Relaxed surfaces of Ga2GeO5 (P-6)

Miller indices refer to the conventional cell with roughly a = 11.0 Å, c = 5.9 Å. A slab's termination, or an adsorbate's site, needn't be the most stable one. Unless it was free, the lattice is the bulk crystal's, which may come from another functional.

A (10-12) slab (48 Ga, 24 Ge and 120 O atoms), relaxed in r2SCAN with the first 70 atoms held:
192
Lattice="11.0227 0 0 0 20.0249 0 0 0 25.2894" pbc="T T F"
Ga 8.505 0.295 10.495
Ga 2.994 10.307 10.496
O 9.516 4.96 10.604
O 4.127 15.008 10.592
Ge 1.912 4.318 10.807
Ga 7.435 14.293 10.819
O 6.923 3.751 10.986
O 1.336 13.762 10.987
O 7.952 18.459 11.029
Ge 8.627 3.52 11.06
O 2.441 8.478 11.13
Ga 3.144 13.56 11.051
O 2.775 2.865 11.267
O 8.258 12.758 11.305
O 3.569 17.635 11.29
O 9.081 7.654 11.39
Ge 0.479 12.341 11.436
Ga 5.994 2.261 11.458
O 7.322 1.022 11.85
Ga 10.48 6.26 11.777
O 1.727 11.133 11.819
Ga 4.969 16.272 11.776
O 3.405 0.534 12.004
O 8.869 10.428 12.042
O 4.148 10.472 12.028
Ge 0.484 0.363 12.058
O 9.754 0.376 12.054
Ga 5.955 10.384 12.055
O 0.882 4.822 12.178
O 6.394 14.865 12.275
Ga 2.943 18.843 12.547
O 1.126 18.865 12.54
O 6.676 8.79 12.56
Ge 8.396 8.794 12.559
O 9.085 3.078 12.73
Ge 2.148 8.003 12.809
O 3.574 13.122 12.827
Ga 7.597 18.045 12.8
O 0.427 7.576 12.944
O 10.524 12.565 12.894
O 5.012 2.584 12.995
O 5.807 17.568 12.95
Ga 3.06 2.102 13.092
Ga 8.572 12.115 13.092
O 1.056 1.622 13.191
O 3.011 6.585 13.258
O 6.567 11.665 13.288
O 8.485 16.534 13.278
Ga 8.505 1.206 13.376
Ga 2.994 11.218 13.375
O 9.639 5.907 13.472
O 4.004 15.883 13.484
Ga 1.923 5.192 13.698
Ge 7.423 15.242 13.686
Ga 8.656 4.459 13.93
O 6.847 4.661 13.866
O 2.441 9.358 13.909
Ge 3.116 14.443 13.939
O 1.411 14.674 13.866
O 7.952 19.402 14.009
O 8.287 13.789 14.146
O 2.747 3.656 14.184
O 9.081 8.534 14.17
Ge 5.99 3.239 14.316
Ga 0.483 13.185 14.337
O 3.569 18.578 14.27
O 7.239 2.032 14.698
Ga 10.48 7.17 14.656
O 1.811 11.946 14.729
Ga 4.969 17.183 14.657
O 8.95 0.734 6.846
O 8.19 14.612 6.965
O 2.397 4.357 7.058
O 10.301 10.369 7.097
O 3.46 10.981 7.053
O 4.805 0.772 7.245
O 5.5 15.916 7.21
Ge 1.908 5.95 7.32
O 0.26 6.226 7.345
Ga 7.183 16.118 7.284
O 1.339 19.909 7.387
O 6.806 9.897 7.51
Ga 3.05 0.426 7.649
O 10.365 3.309 7.564
Ga 8.623 10.128 7.616
O 3.871 13.838 7.75
Ga 8.881 2.273 7.892
O 7.042 2.613 7.917
Ga 3.051 9.423 7.867
Ga 8.448 19.431 7.883
Ga 1.129 3.108 7.967
O 2.702 7.429 7.996
O 1.267 12.518 7.952
Ge 2.993 12.407 8.052
Ge 7.664 13.441 8.09
O 7.969 17.562 8.151
Ge 5.951 1.365 8.43
O 8.881 6.468 8.448
Ga 0.317 11.051 8.431
O 8.47 11.999 8.401
O 2.526 2.042 8.522
O 3.297 16.789 8.482
Ga 4.411 15.364 8.626
Ga 10.361 5.539 8.884
O 7.091 0.068 9.035
O 1.693 9.853 9.049
Ga 0.526 19.564 8.991
Ge 6.12 9.466 9.09
O 4.334 9.431 9.22
O 6.49 13.884 9.246
O 8.882 9.505 9.348
O 9.715 19.495 9.251
O 3.39 19.582 9.335
O 0.781 4.12 9.49
Ga 8.367 7.671 9.63
O 6.56 7.9 9.632
Ge 2.816 17.894 9.666
O 3.407 12.093 9.832
O 1.1 18.024 9.77
O 9.032 2.156 9.932
Ga 2.065 7.179 9.892
Ge 7.597 17.131 9.93
O 5.019 1.735 9.96
O 0.307 6.741 10.127
O 10.539 11.623 10.118
O 8.491 15.649 10.148
O 5.937 16.727 10.13
Ga 3.052 1.252 10.228
O 2.948 5.614 10.269
O 6.592 10.724 10.313
Ga 8.622 11.129 10.299
O 1.035 0.799 10.442
Ga 0.519 1.539 14.898
O 4.415 10.824 14.906
Ge 6.173 10.986 14.934
O 8.988 11.429 14.864
O 3.39 1.308 14.995
O 9.765 1.359 14.982
O 6.358 15.719 15.071
O 1.029 5.993 15.22
Ge 3.081 19.716 15.534
O 3.55 14.052 15.61
O 9.222 4.539 15.712
Ga 3.132 9.397 15.696
O 6.949 9.614 15.65
Ga 8.796 9.69 15.658
Ge 7.65 18.806 15.701
Ga 8.507 13.048 15.775
O 5.861 18.409 15.768
O 5.036 3.211 15.857
Ga 3.118 3.35 15.923
O 10.447 13.471 15.921
O 6.711 12.323 15.971
O 1.338 19.962 16.042
O 3.263 7.655 16.183
O 8.415 17.328 16.196
O 1.323 2.518 16.314
O 10.022 7.868 16.313
O 3.683 16.729 16.416
Ga 8.883 1.433 16.645
Ge 2.223 6.355 16.598
Ga 3.253 12.222 16.69
Ga 2.651 15.192 16.787
Ga 7.269 16.009 16.762
O 7.79 0.023 16.867
O 3.041 4.848 16.907
O 2.804 10.514 17.031
O 7.778 14.253 17.14
Ge 8.36 4.599 17.212
O 3.903 19.427 17.174
O 0.882 15.554 17.276
Ga 4.953 17.721 17.303
Ga 6.093 3.222 17.433
O 9.462 10.439 17.372
Ge 0.34 13.872 17.403
Ge 0.984 1.149 17.468
O 8.003 2.81 17.511
O 6.667 4.947 17.477
Ga 10.482 6.678 17.587
O 2 13.355 17.56
Ga 6.329 12.978 17.672
O 10.36 1.134 17.809
O 4.591 12.931 17.825
O 1.182 6.67 17.971
O 6.144 16.668 18.075
Ga 3.929 0.975 18.172
O 9.362 5.508 18.314
Ge 9.108 11.813 18.285
O 5.169 2.109 18.519
O 10.316 13.039 18.607
O 2.217 1.112 18.672
O 7.538 12.111 18.854
